Relaxed structures from a DFT study of the reaction O-H* + O-Zr(NMe2)3* → (O)2Zr(NMe2)2* + HNMe2 (later ligand exchange; following O-H* + Zr(NMe2)4 → O-Zr(NMe2)3* + HNMe2; the grafted Zr is bonded to one O and one OH of the surface) on amorphous InGaZnO4 with 6.9 OH per nm²

They can include metastable forms and reference structures, such as a clean host or a free molecule. Learned potentials proposed many of the starting structures, and made any amorphous part.

A slab (C6Ga12H31In12N3O55Zn12Zr), relaxed in r2SCAN+rVV10 with the first 49 atoms held:
132
Lattice="10.829 0 0 0.3179 10.7511 0 0 0 30" pbc="T T F"
H 6.159 1.301 6.038
H 9.985 6.903 6
O 6.706 1.677 6.732
H 1.831 8.44 6.737
O 10.09 6.826 6.95
O 8.868 9.608 7.05
H 6.772 5.285 7.134
O 2.513 8.651 7.381
H 3.297 10.146 7.561
Zn 3.717 7.121 7.902
Zn 6.086 3.032 8.03
O 6.423 4.947 7.963
O 2.601 5.678 8.016
In 7.698 0.346 8.124
Zn 0.766 6.134 8.088
Ga 9.493 8.29 8.071
O 3.888 10.652 8.162
O 5.386 7.717 8.442
O 4.489 2.702 9.114
O 0.259 7.92 9.051
O 1.716 3.176 9.243
Zn 1.709 9.127 9.236
Ga 4.83 9.322 9.173
O 7.258 2.042 9.269
In 2.622 1.39 9.402
H 9.552 5.044 9.396
O 10.501 5.272 9.447
O 6.345 10.305 9.376
O 8.415 7.617 9.45
In 3.377 4.463 9.578
In 6.727 6.307 9.645
O 9.246 10.389 9.787
O 0.994 0.127 9.881
O 3.435 8.629 10.243
In 5.629 1.426 10.6
O 8.09 4.944 10.619
O 4.987 5.459 10.582
Ga 10.218 0.599 10.681
O 9.913 2.411 10.734
Zn 8.079 2.971 10.749
In 10.23 7.105 10.838
In 7.68 9.351 10.783
In 0.573 3.853 10.89
O 3.678 0.929 11.12
O 2.184 5.177 11.183
Zn 4.381 7.154 11.381
O 6.287 7.765 11.385
O 6.467 2.804 11.964
Zn 2.419 8.977 11.968
O 0.563 8.505 11.881
O 6.586 0.075 11.977
O 1.531 2.362 12.12
O 10.399 5.545 12.213
Zn 5.68 4.567 12.282
Ga 8.679 4.983 12.436
O 9.959 0.34 12.52
O 8.767 8.32 12.458
Ga 2.881 1.192 12.861
O 3.298 7.319 12.896
Ga 7.116 7.548 13.062
Ga 10.286 9.337 13.09
O 8.91 3.319 13.205
O 7.189 5.724 13.23
In 2.32 5.422 13.281
O 3.051 10.11 13.313
In 10.742 2.177 13.455
In 6.506 1.224 13.625
O 4.296 4.643 13.677
O 4.428 1.668 13.877
Zn 4.095 8.615 14.14
O 6.003 8.451 14.179
O 1.623 1.324 14.448
O 0.946 4.048 14.529
Ga 4.739 3.25 14.764
O 10.787 9.605 14.84
O 1.409 6.537 14.863
O 6.594 2.915 15.008
Ga 8.392 3.346 15.009
O 7.648 10.747 15.134
Zn 1.871 10.288 15.194
H 1.912 7.245 15.314
O 9.692 2.057 15.413
H 6.125 5.969 15.522
Ga 6.93 9.133 15.637
Zn 9.159 0.265 15.727
O 9.112 4.878 15.656
O 8.353 7.968 15.711
O 2.94 8.719 15.733
Ga 0.209 5.343 15.76
In 1.527 2.548 16.088
O 3.618 3.235 16.263
Zn 10.26 8.419 16.294
O 6.456 5.956 16.428
H 3.479 8.887 16.516
Ga 8.414 6.324 16.61
H 3.648 4.057 16.771
O 10.355 6.66 16.914
O 1.424 0.67 17.016
O 5.781 8.896 17.029
O 0.958 4.237 17.2
O 10.008 10.092 17.378
H 0.618 0.427 17.496
H 0.445 4.245 18.012
Zr 5.794 7.285 18.125
H 9.371 10.061 18.096
H 1.929 6.799 18.243
H 7.092 4.371 18.297
N 7.86 6.33 18.513
N 3.991 6.37 18.546
H 2.962 8.207 18.544
H 2.993 4.506 18.667
H 4.756 4.427 18.828
C 2.801 7.157 18.808
C 7.71 4.947 18.988
H 8.685 4.445 19.069
C 3.873 5.028 19.07
H 8.871 8.088 19.083
H 6.782 10.048 19.133
H 9.757 6.603 19.421
C 8.758 7.054 19.415
H 2.541 7.137 19.879
N 5.934 8.311 19.936
H 7.251 4.921 19.986
C 6.578 9.593 20.106
H 3.757 5.018 20.168
H 8.354 7.069 20.431
H 7.527 9.519 20.667
H 5.937 10.29 20.667
H 5.055 6.79 21.087
C 5.569 7.746 21.215
H 4.893 8.414 21.773
H 6.443 7.572 21.866

A slab (C6Ga12H31In12N3O55Zn12Zr), relaxed in r2SCAN+rVV10 with the first 49 atoms held:
132
Lattice="10.829 0 0 0.3179 10.7511 0 0 0 30" pbc="T T F"
H 6.159 1.301 6.038
H 9.985 6.903 6
O 6.706 1.677 6.732
H 1.831 8.44 6.737
O 10.09 6.826 6.95
O 8.868 9.608 7.05
H 6.772 5.285 7.134
O 2.513 8.651 7.381
H 3.297 10.146 7.561
Zn 3.717 7.121 7.902
Zn 6.086 3.032 8.03
O 6.423 4.947 7.963
O 2.601 5.678 8.016
In 7.698 0.346 8.124
Zn 0.766 6.134 8.088
Ga 9.493 8.29 8.071
O 3.888 10.652 8.162
O 5.386 7.717 8.442
O 4.489 2.702 9.114
O 0.259 7.92 9.051
O 1.716 3.176 9.243
Zn 1.709 9.127 9.236
Ga 4.83 9.322 9.173
O 7.258 2.042 9.269
In 2.622 1.39 9.402
H 9.552 5.044 9.396
O 10.501 5.272 9.447
O 6.345 10.305 9.376
O 8.415 7.617 9.45
In 3.377 4.463 9.578
In 6.727 6.307 9.645
O 9.246 10.389 9.787
O 0.994 0.127 9.881
O 3.435 8.629 10.243
In 5.629 1.426 10.6
O 8.09 4.944 10.619
O 4.987 5.459 10.582
Ga 10.218 0.599 10.681
O 9.913 2.411 10.734
Zn 8.079 2.971 10.749
In 10.23 7.105 10.838
In 7.68 9.351 10.783
In 0.573 3.853 10.89
O 3.678 0.929 11.12
O 2.184 5.177 11.183
Zn 4.381 7.154 11.381
O 6.287 7.765 11.385
O 6.467 2.804 11.964
Zn 2.419 8.977 11.968
O 0.563 8.507 11.88
O 6.583 0.074 11.975
O 1.535 2.363 12.117
O 10.396 5.542 12.212
Zn 5.675 4.568 12.289
Ga 8.676 4.979 12.437
O 9.958 0.343 12.521
O 8.766 8.319 12.456
Ga 2.886 1.19 12.861
O 3.303 7.318 12.899
Ga 7.115 7.545 13.062
Ga 10.282 9.338 13.088
O 8.905 3.317 13.216
O 7.186 5.721 13.229
In 2.32 5.418 13.28
O 3.061 10.105 13.316
In 10.744 2.182 13.448
In 6.524 1.243 13.612
O 4.291 4.632 13.686
O 4.439 1.662 13.869
Zn 4.106 8.613 14.145
O 6.013 8.441 14.199
O 1.623 1.32 14.441
O 0.939 4.043 14.528
Ga 4.732 3.237 14.772
O 10.798 9.606 14.833
O 1.399 6.531 14.851
O 6.595 2.92 15.018
Ga 8.395 3.349 15.023
O 7.385 0.005 15.082
Zn 1.882 10.283 15.183
H 1.9 7.252 15.288
O 9.715 2.074 15.428
H 6.094 6.045 15.601
Ga 6.979 9.159 15.616
Zn 9.196 0.274 15.722
O 9.101 4.885 15.676
O 8.379 7.965 15.694
O 2.912 8.687 15.714
Ga 0.207 5.34 15.76
In 1.495 2.533 16.088
O 3.604 3.18 16.263
Zn 10.28 8.418 16.284
O 6.45 6.027 16.498
H 3.384 8.793 16.548
Ga 8.425 6.341 16.632
H 3.669 3.948 16.843
O 10.373 6.663 16.917
O 1.414 0.649 17.008
O 5.89 9.015 17.059
O 0.938 4.222 17.204
O 10.013 10.088 17.374
H 0.61 0.396 17.487
H 0.402 4.223 18.002
H 9.367 10.061 18.084
Zr 5.874 7.428 18.175
H 1.987 7.185 18.268
H 7.055 4.45 18.355
H 2.922 4.842 18.417
N 7.904 6.379 18.544
N 4.016 6.641 18.585
H 4.679 4.647 18.66
H 3.078 8.518 18.714
C 3.806 5.256 18.927
C 2.858 7.459 18.883
C 7.7 5.009 19.037
H 8.653 4.468 19.121
H 8.998 8.096 19.091
H 6.963 10.158 19.167
H 9.821 6.579 19.434
C 8.842 7.071 19.431
H 2.562 7.364 19.94
H 7.244 5.014 20.037
H 3.63 5.112 20.007
N 6.072 8.45 19.984
C 6.766 9.706 20.143
H 8.447 7.11 20.451
H 7.724 9.597 20.682
H 6.163 10.425 20.721
H 5.142 6.965 21.139
C 5.702 7.896 21.266
H 5.066 8.591 21.837
H 6.578 7.679 21.903

A slab (C6Ga12H31In12N3O55Zn12Zr), relaxed in r2SCAN+rVV10 with the first 49 atoms held:
132
Lattice="10.829 0 0 0.3179 10.7511 0 0 0 30" pbc="T T F"
H 6.159 1.301 6.038
H 9.985 6.903 6
O 6.706 1.677 6.732
H 1.831 8.44 6.737
O 10.09 6.826 6.95
O 8.868 9.608 7.05
H 6.772 5.285 7.134
O 2.513 8.651 7.381
H 3.297 10.146 7.561
Zn 3.717 7.121 7.902
Zn 6.086 3.032 8.03
O 6.423 4.947 7.963
O 2.601 5.678 8.016
In 7.698 0.346 8.124
Zn 0.766 6.134 8.088
Ga 9.493 8.29 8.071
O 3.888 10.652 8.162
O 5.386 7.717 8.442
O 4.489 2.702 9.114
O 0.259 7.92 9.051
O 1.716 3.176 9.243
Zn 1.709 9.127 9.236
Ga 4.83 9.322 9.173
O 7.258 2.042 9.269
In 2.622 1.39 9.402
H 9.552 5.044 9.396
O 10.501 5.272 9.447
O 6.345 10.305 9.376
O 8.415 7.617 9.45
In 3.377 4.463 9.578
In 6.727 6.307 9.645
O 9.246 10.389 9.787
O 0.994 0.127 9.881
O 3.435 8.629 10.243
In 5.629 1.426 10.6
O 8.09 4.944 10.619
O 4.987 5.459 10.582
Ga 10.218 0.599 10.681
O 9.913 2.411 10.734
Zn 8.079 2.971 10.749
In 10.23 7.105 10.838
In 7.68 9.351 10.783
In 0.573 3.853 10.89
O 3.678 0.929 11.12
O 2.184 5.177 11.183
Zn 4.381 7.154 11.381
O 6.287 7.765 11.385
O 6.467 2.804 11.964
Zn 2.419 8.977 11.968
O 0.566 8.511 11.87
O 6.566 0.069 11.966
O 1.545 2.366 12.122
O 10.387 5.53 12.207
Zn 5.661 4.573 12.304
Ga 8.667 4.972 12.439
O 8.772 8.322 12.436
O 9.963 0.346 12.518
Ga 2.895 1.182 12.865
O 3.314 7.309 12.904
Ga 7.13 7.549 13.079
Ga 10.286 9.339 13.081
O 8.897 3.305 13.226
O 7.173 5.719 13.221
In 2.307 5.418 13.274
O 3.08 10.096 13.319
In 10.753 2.179 13.44
In 6.548 1.272 13.581
O 4.275 4.617 13.709
O 4.453 1.649 13.864
Zn 4.121 8.609 14.145
O 6.032 8.453 14.248
O 1.63 1.305 14.448
O 0.941 4.044 14.526
O 1.274 6.574 14.742
Ga 4.714 3.212 14.79
O 10.85 9.613 14.811
O 7.544 0.022 14.928
O 6.588 2.913 15.039
Ga 8.39 3.337 15.033
H 1.811 7.286 15.159
Zn 1.935 10.266 15.207
O 8.452 7.885 15.446
O 9.764 2.112 15.45
Ga 7.16 9.203 15.527
H 6.012 6.275 15.623
Zn 9.303 0.296 15.705
O 9.061 4.888 15.679
Ga 0.172 5.335 15.73
O 2.897 8.624 15.683
In 1.441 2.516 16.091
Zn 10.313 8.384 16.196
O 3.578 3.109 16.279
O 6.385 6.237 16.513
Ga 8.412 6.384 16.583
H 3.298 8.434 16.559
H 3.825 5.804 16.693
H 3.649 3.857 16.883
O 10.365 6.66 16.904
O 1.368 0.628 17.012
O 0.881 4.204 17.187
O 6.482 9.267 17.209
H 2.24 6.353 17.254
O 9.905 10.009 17.336
H 0.598 0.367 17.536
C 3.272 6.162 17.568
H 9.12 9.945 17.891
H 0.353 4.22 17.989
N 3.886 7.365 18.089
Zr 5.975 7.688 18.171
H 6.879 4.601 18.306
H 3.212 5.352 18.32
N 7.903 6.443 18.505
H 2.031 8.298 18.515
H 8.512 4.453 18.979
C 7.607 5.079 18.965
C 2.975 8.03 19.014
H 9.098 8.078 19.106
H 9.832 6.508 19.392
C 8.882 7.052 19.41
H 3.422 8.943 19.405
H 6.899 10.211 19.798
H 2.713 7.384 19.868
H 7.21 5.091 19.988
N 6.043 8.332 20.133
H 8.49 7.072 20.432
C 6.625 9.557 20.629
H 5.162 6.548 20.811
C 5.62 7.463 21.206
H 7.528 9.373 21.235
H 5.918 10.106 21.269
H 4.868 7.947 21.847
H 6.455 7.162 21.861

A slab (C6Ga12H31In12N3O55Zn12Zr), relaxed in r2SCAN+rVV10 with the first 49 atoms held:
132
Lattice="10.829 0 0 0.3179 10.7511 0 0 0 30" pbc="T T F"
H 6.159 1.301 6.038
H 9.985 6.903 6
O 6.706 1.677 6.732
H 1.832 8.44 6.737
O 10.09 6.826 6.95
O 8.868 9.608 7.05
H 6.772 5.285 7.134
O 2.513 8.651 7.381
H 3.297 10.146 7.561
Zn 3.717 7.121 7.902
Zn 6.086 3.032 8.03
O 6.423 4.947 7.963
O 2.601 5.678 8.016
In 7.698 0.346 8.124
Zn 0.766 6.134 8.088
Ga 9.493 8.29 8.071
O 3.888 10.652 8.162
O 5.386 7.717 8.442
O 4.489 2.702 9.114
O 0.259 7.92 9.051
O 1.716 3.176 9.243
Zn 1.709 9.127 9.236
Ga 4.83 9.322 9.173
O 7.258 2.042 9.269
In 2.622 1.39 9.402
H 9.552 5.044 9.396
O 10.501 5.272 9.447
O 8.415 7.617 9.45
O 6.345 10.305 9.376
In 3.377 4.463 9.578
In 6.727 6.307 9.645
O 9.246 10.39 9.787
O 0.994 0.127 9.881
O 3.435 8.628 10.243
In 5.629 1.426 10.6
O 8.09 4.944 10.619
O 4.987 5.459 10.582
Ga 10.218 0.599 10.681
O 9.913 2.411 10.734
Zn 8.079 2.971 10.749
In 10.23 7.105 10.838
In 7.68 9.351 10.783
In 0.573 3.853 10.89
O 3.678 0.929 11.12
O 2.184 5.177 11.183
Zn 4.381 7.154 11.381
O 6.286 7.765 11.385
O 6.467 2.804 11.964
Zn 2.419 8.978 11.968
O 0.566 8.553 11.769
O 6.586 0.081 11.993
O 1.511 2.351 12.248
O 10.426 5.557 12.216
Zn 5.701 4.588 12.274
Ga 8.704 4.997 12.427
O 8.768 8.303 12.428
O 9.974 0.331 12.541
Ga 2.914 1.231 12.849
O 3.266 7.339 12.89
Ga 7.12 7.55 13.072
Ga 10.292 9.303 13.054
O 8.915 3.324 13.179
O 7.201 5.726 13.209
In 2.295 5.424 13.295
O 3.074 10.155 13.274
In 6.525 1.299 13.608
In 10.71 2.123 13.578
O 4.272 4.657 13.617
O 4.415 1.716 13.9
Zn 4.103 8.576 14.142
O 6.003 8.481 14.171
O 0.932 4.09 14.539
O 1.554 1.265 14.701
Ga 4.753 3.324 14.745
O 11.05 9.185 14.671
Zn 1.863 10.125 14.891
O 6.598 3.03 14.971
Ga 8.392 3.504 14.973
O 1.668 6.41 15.098
O 7.225 0.141 15.208
H 1.954 7.287 15.404
O 9.61 2.19 15.476
O 9.125 5.091 15.482
O 8.337 8.12 15.615
Ga 6.891 9.231 15.608
Ga 0.215 5.444 15.82
O 3.056 8.832 15.781
In 1.594 2.723 16.117
O 3.69 3.328 16.294
Zn 10.229 8.683 16.327
Zn 8.627 0.769 16.356
Ga 8.508 6.515 16.517
H 3.717 9.016 16.468
H 3.754 4.142 16.808
O 10.312 6.835 16.916
O 5.697 9.105 16.99
O 0.859 4.318 17.24
H 1.579 0.43 17.31
O 10.202 10.313 17.311
H 6.987 3.248 17.484
O 7.103 6.081 17.544
H 5.821 9.804 17.639
O 1.326 1.279 17.694
H 6.537 6.854 17.658
H 8.693 3.645 17.782
H 0.339 4.063 18.024
C 7.842 3.062 18.147
H 6.148 1.039 18.237
N 8.182 1.641 18.202
Zr 10.24 0.979 18.734
C 7.08 0.898 18.809
H 7.631 10.58 18.847
H 7.573 3.462 19.131
H 2.209 2.916 19.335
H 9.507 8.925 19.293
N 0.159 2.716 19.711
H 6.88 1.232 19.837
C 1.454 3.282 20.031
H 1.456 4.382 19.996
C 9.931 9.125 20.278
N 10.516 10.455 20.331
H 9.711 4.218 20.539
H 10.683 8.349 20.481
H 9.062 2.576 20.577
C 9.988 3.162 20.671
H 1.765 2.998 21.049
H 9.135 9.013 21.028
H 0.472 0.918 21.646
C 11.126 10.697 21.625
H 10.338 3.036 21.706
H 1.049 9.929 21.855
H 10.38 10.671 22.432

A slab (C6Ga12H31In12N3O55Zn12Zr), relaxed in r2SCAN+rVV10 with the first 49 atoms held:
132
Lattice="10.829 0 0 0.3179 10.7511 0 0 0 27.5" pbc="T T F"
H 6.159 1.301 6.038
H 9.985 6.903 6
O 6.706 1.677 6.732
H 1.831 8.44 6.737
O 10.09 6.826 6.95
O 8.868 9.608 7.05
H 6.772 5.285 7.134
O 2.513 8.651 7.381
H 3.297 10.146 7.561
Zn 3.717 7.121 7.902
Zn 6.086 3.032 8.03
O 6.423 4.947 7.963
O 2.601 5.678 8.016
In 7.698 0.346 8.124
Zn 0.766 6.134 8.088
Ga 9.493 8.29 8.071
O 3.888 10.652 8.162
O 5.386 7.717 8.442
O 4.489 2.702 9.114
O 0.259 7.92 9.051
O 1.716 3.176 9.243
Zn 1.709 9.127 9.236
Ga 4.83 9.322 9.173
O 7.258 2.042 9.269
In 2.622 1.39 9.402
H 9.552 5.044 9.396
O 10.501 5.272 9.447
O 6.345 10.305 9.376
O 8.415 7.617 9.45
In 3.377 4.463 9.578
In 6.727 6.307 9.645
O 9.246 10.389 9.787
O 0.994 0.127 9.881
O 3.435 8.629 10.243
In 5.629 1.426 10.6
O 8.09 4.944 10.619
O 4.987 5.459 10.582
Ga 10.218 0.599 10.681
O 9.913 2.411 10.734
Zn 8.079 2.971 10.749
In 10.23 7.105 10.838
In 7.68 9.351 10.783
In 0.573 3.853 10.89
O 3.678 0.929 11.12
O 2.184 5.177 11.183
Zn 4.381 7.154 11.381
O 6.287 7.765 11.385
O 6.467 2.804 11.964
Zn 2.419 8.977 11.968
O 0.566 8.51 11.87
O 6.566 0.069 11.966
O 1.545 2.366 12.122
O 10.387 5.53 12.208
Zn 5.661 4.573 12.303
Ga 8.667 4.972 12.44
O 8.772 8.322 12.435
O 9.964 0.346 12.518
Ga 2.894 1.182 12.865
O 3.313 7.31 12.903
Ga 7.13 7.55 13.08
Ga 10.285 9.34 13.081
O 8.896 3.304 13.225
O 7.173 5.719 13.221
In 2.308 5.418 13.275
O 3.08 10.097 13.317
In 10.753 2.179 13.439
In 6.545 1.272 13.581
O 4.277 4.62 13.709
O 4.451 1.65 13.867
Zn 4.12 8.608 14.145
O 6.03 8.455 14.247
O 1.629 1.303 14.449
O 0.938 4.043 14.524
Ga 4.715 3.215 14.79
O 1.289 6.566 14.756
O 10.85 9.611 14.811
O 7.544 0.022 14.927
O 6.587 2.912 15.041
Ga 8.389 3.334 15.032
H 1.823 7.284 15.17
Zn 1.934 10.262 15.207
O 9.763 2.11 15.45
O 8.448 7.88 15.437
Ga 7.161 9.203 15.525
H 5.996 6.274 15.615
Zn 9.304 0.295 15.708
O 9.059 4.885 15.676
Ga 0.172 5.334 15.73
O 2.899 8.622 15.681
In 1.44 2.516 16.09
Zn 10.308 8.383 16.195
O 3.577 3.117 16.279
O 6.372 6.237 16.504
Ga 8.405 6.381 16.575
H 3.3 8.425 16.558
H 3.752 5.807 16.758
H 3.643 3.868 16.881
O 10.358 6.658 16.9
O 1.37 0.628 17.013
O 0.882 4.204 17.188
O 6.494 9.265 17.211
H 2.19 6.389 17.348
O 9.897 10.004 17.336
H 0.608 0.37 17.549
C 3.23 6.2 17.638
H 9.108 9.939 17.884
H 0.343 4.211 17.984
N 3.872 7.417 18.088
Zr 5.971 7.686 18.164
H 6.88 4.582 18.279
H 3.189 5.415 18.416
N 7.894 6.427 18.494
H 2.027 8.358 18.533
H 8.516 4.434 18.943
C 7.609 5.056 18.941
C 2.998 8.143 19.005
H 9.082 8.062 19.111
H 3.451 9.092 19.294
H 9.825 6.493 19.38
C 8.872 7.031 19.404
H 6.944 10.18 19.831
H 2.793 7.573 19.925
H 7.216 5.054 19.965
N 6.051 8.312 20.131
H 8.481 7.039 20.426
C 6.657 9.517 20.651
H 5.131 6.535 20.773
C 5.6 7.436 21.187
H 7.554 9.304 21.254
H 5.959 10.068 21.299
H 6.421 7.111 21.847
H 4.847 7.923 21.826

A slab (C4Ga12H24In12N2O55Zn12Zr), relaxed in r2SCAN+rVV10 with the first 49 atoms held:
122
Lattice="10.829 0 0 0.3179 10.7511 0 0 0 27.5" pbc="T T F"
H 6.159 1.301 6.038
H 9.985 6.903 6
O 6.706 1.677 6.732
H 1.831 8.44 6.737
O 10.09 6.826 6.95
O 8.868 9.608 7.05
H 6.772 5.285 7.134
O 2.513 8.651 7.381
H 3.297 10.146 7.561
Zn 3.717 7.121 7.902
Zn 6.086 3.032 8.03
O 6.423 4.947 7.963
O 2.601 5.678 8.016
In 7.698 0.346 8.124
Zn 0.766 6.134 8.088
Ga 9.493 8.29 8.071
O 3.888 10.652 8.162
O 5.386 7.717 8.442
O 4.489 2.702 9.114
O 0.259 7.92 9.051
O 1.716 3.176 9.243
Zn 1.709 9.127 9.236
Ga 4.83 9.322 9.173
O 7.258 2.042 9.269
In 2.622 1.39 9.402
H 9.552 5.044 9.396
O 10.501 5.272 9.447
O 6.345 10.305 9.376
O 8.415 7.617 9.45
In 3.377 4.463 9.578
In 6.727 6.307 9.645
O 9.246 10.389 9.787
O 0.994 0.127 9.881
O 3.435 8.629 10.243
In 5.629 1.426 10.6
O 8.09 4.944 10.619
O 4.987 5.459 10.582
Ga 10.218 0.599 10.681
O 9.913 2.411 10.734
Zn 8.079 2.971 10.749
In 10.23 7.105 10.838
In 7.68 9.351 10.783
In 0.573 3.853 10.89
O 3.678 0.929 11.12
O 2.184 5.177 11.183
Zn 4.381 7.154 11.381
O 6.287 7.765 11.385
O 6.467 2.804 11.964
Zn 2.419 8.977 11.968
O 0.571 8.498 11.882
O 6.57 0.074 11.959
O 1.548 2.364 12.121
O 10.394 5.53 12.214
Zn 5.668 4.582 12.299
Ga 8.672 4.972 12.438
O 8.779 8.323 12.409
O 9.975 0.343 12.52
Ga 2.896 1.187 12.862
O 3.299 7.312 12.905
Ga 7.143 7.557 13.11
Ga 10.279 9.336 13.076
O 8.899 3.279 13.19
O 7.178 5.718 13.215
In 2.3 5.43 13.277
O 3.048 10.106 13.327
In 10.757 2.174 13.431
In 6.538 1.274 13.571
O 4.255 4.602 13.675
O 4.449 1.645 13.873
Zn 4.103 8.613 14.142
O 6.002 8.518 14.201
O 1.632 1.33 14.461
O 0.954 4.065 14.523
Ga 4.714 3.225 14.771
O 1.3 6.59 14.822
O 10.84 9.613 14.814
O 7.549 0.037 14.911
O 6.587 2.929 15.029
Ga 8.39 3.319 14.991
H 1.838 7.3 15.243
O 8.385 7.867 15.238
Zn 1.917 10.285 15.194
O 9.769 2.126 15.454
O 9.094 4.907 15.517
Ga 7.123 9.228 15.5
Zn 9.287 0.317 15.717
Ga 0.178 5.351 15.73
O 2.901 8.655 15.709
In 1.445 2.557 16.091
Zn 10.256 8.399 16.176
O 3.583 3.135 16.27
Ga 8.419 6.388 16.371
H 3.328 8.538 16.577
H 3.721 3.814 16.939
O 10.222 6.674 16.916
O 1.346 0.671 17.021
O 0.897 4.276 17.191
O 6.505 9.279 17.183
O 9.825 9.98 17.32
H 3.434 5.844 17.352
O 6.989 6.287 17.44
H 0.583 0.434 17.565
H 2.05 6.88 17.686
H 9.033 9.908 17.864
H 0.355 4.296 17.985
C 3.008 6.528 18.093
N 3.924 7.619 18.345
Zr 6.007 7.752 18.291
H 2.469 9.16 18.558
H 2.772 5.953 19.001
C 3.304 8.696 19.104
H 8.714 7.863 19.24
H 4.029 9.499 19.298
N 6.823 8.109 20.146
H 2.919 8.354 20.076
C 8.269 8.168 20.195
H 8.635 9.183 20.421
H 8.681 7.494 20.961
H 5.13 8.404 21.347
C 6.22 8.455 21.41
H 6.49 9.474 21.729
H 6.537 7.771 22.21

A slab (C4Ga12H24In12N2O55Zn12Zr), relaxed in r2SCAN+rVV10 with the first 49 atoms held:
122
Lattice="10.829 0 0 0.3179 10.7511 0 0 0 27.5" pbc="T T F"
H 6.159 1.301 6.038
H 9.985 6.903 6
O 6.706 1.677 6.732
H 1.831 8.44 6.737
O 10.09 6.826 6.95
O 8.868 9.608 7.05
H 6.772 5.285 7.134
O 2.513 8.651 7.381
H 3.297 10.146 7.561
Zn 3.717 7.121 7.902
Zn 6.086 3.032 8.03
O 6.423 4.947 7.963
O 2.601 5.678 8.016
In 7.698 0.346 8.124
Zn 0.766 6.134 8.088
Ga 9.493 8.29 8.071
O 3.888 10.652 8.162
O 5.386 7.717 8.442
O 4.489 2.702 9.114
O 0.259 7.92 9.051
O 1.716 3.176 9.243
Zn 1.709 9.127 9.236
Ga 4.83 9.322 9.173
O 7.258 2.042 9.269
In 2.622 1.39 9.402
H 9.552 5.044 9.396
O 10.501 5.272 9.447
O 6.345 10.305 9.376
O 8.415 7.617 9.45
In 3.377 4.463 9.578
In 6.727 6.307 9.645
O 9.246 10.389 9.787
O 0.994 0.127 9.881
O 3.435 8.629 10.243
In 5.629 1.426 10.6
O 8.09 4.944 10.619
O 4.987 5.459 10.582
Ga 10.218 0.599 10.681
O 9.913 2.411 10.734
Zn 8.079 2.971 10.749
In 10.23 7.105 10.838
In 7.68 9.351 10.783
In 0.573 3.853 10.89
O 3.678 0.929 11.12
O 2.184 5.177 11.183
Zn 4.381 7.154 11.381
O 6.287 7.765 11.385
O 6.467 2.804 11.964
Zn 2.419 8.977 11.968
O 0.566 8.507 11.877
O 6.575 0.075 11.96
O 1.547 2.365 12.122
O 10.394 5.529 12.209
Zn 5.665 4.578 12.302
Ga 8.672 4.974 12.436
O 8.773 8.32 12.429
O 9.968 0.346 12.52
Ga 2.897 1.183 12.863
O 3.304 7.31 12.905
Ga 7.129 7.548 13.095
Ga 10.278 9.339 13.081
O 8.905 3.296 13.212
O 7.178 5.715 13.215
In 2.301 5.426 13.276
O 3.06 10.1 13.326
In 10.758 2.174 13.437
In 6.555 1.278 13.574
O 4.255 4.595 13.68
O 4.46 1.638 13.861
Zn 4.11 8.608 14.15
O 6.014 8.493 14.212
O 1.633 1.324 14.456
O 0.96 4.064 14.532
Ga 4.713 3.211 14.772
O 1.263 6.604 14.772
O 10.841 9.622 14.816
O 7.554 0.029 14.914
O 6.593 2.934 15.031
Ga 8.397 3.342 15.015
H 1.802 7.318 15.187
Zn 1.927 10.283 15.202
O 8.404 7.884 15.365
O 9.77 2.131 15.459
Ga 7.118 9.229 15.513
O 9.092 4.919 15.595
Zn 9.29 0.319 15.721
Ga 0.194 5.351 15.738
O 2.886 8.637 15.697
In 1.449 2.543 16.096
Zn 10.295 8.413 16.2
O 3.588 3.097 16.267
Ga 8.494 6.412 16.501
H 3.306 8.491 16.567
H 2.866 6.14 16.734
H 4.602 5.804 16.78
H 3.707 3.799 16.917
O 10.316 6.685 16.945
O 1.364 0.656 17.016
O 6.373 9.324 17.146
O 0.915 4.262 17.19
O 9.887 10.009 17.336
C 3.737 6.074 17.4
H 0.602 0.401 17.554
O 7.169 6.361 17.704
H 9.133 9.935 17.93
H 0.41 4.306 18.007
H 3.532 5.244 18.104
N 3.984 7.312 18.109
Zr 6.014 7.815 18.317
H 1.933 7.799 18.352
C 2.853 7.674 18.945
H 3.047 8.616 19.462
H 2.641 6.906 19.705
H 5.35 10.184 19.827
N 6.407 8.411 20.239
C 5.902 9.706 20.646
H 7.566 6.803 20.915
H 6.714 10.393 20.929
C 7.188 7.766 21.268
H 5.218 9.629 21.504
H 8.054 8.376 21.567
H 6.592 7.581 22.174
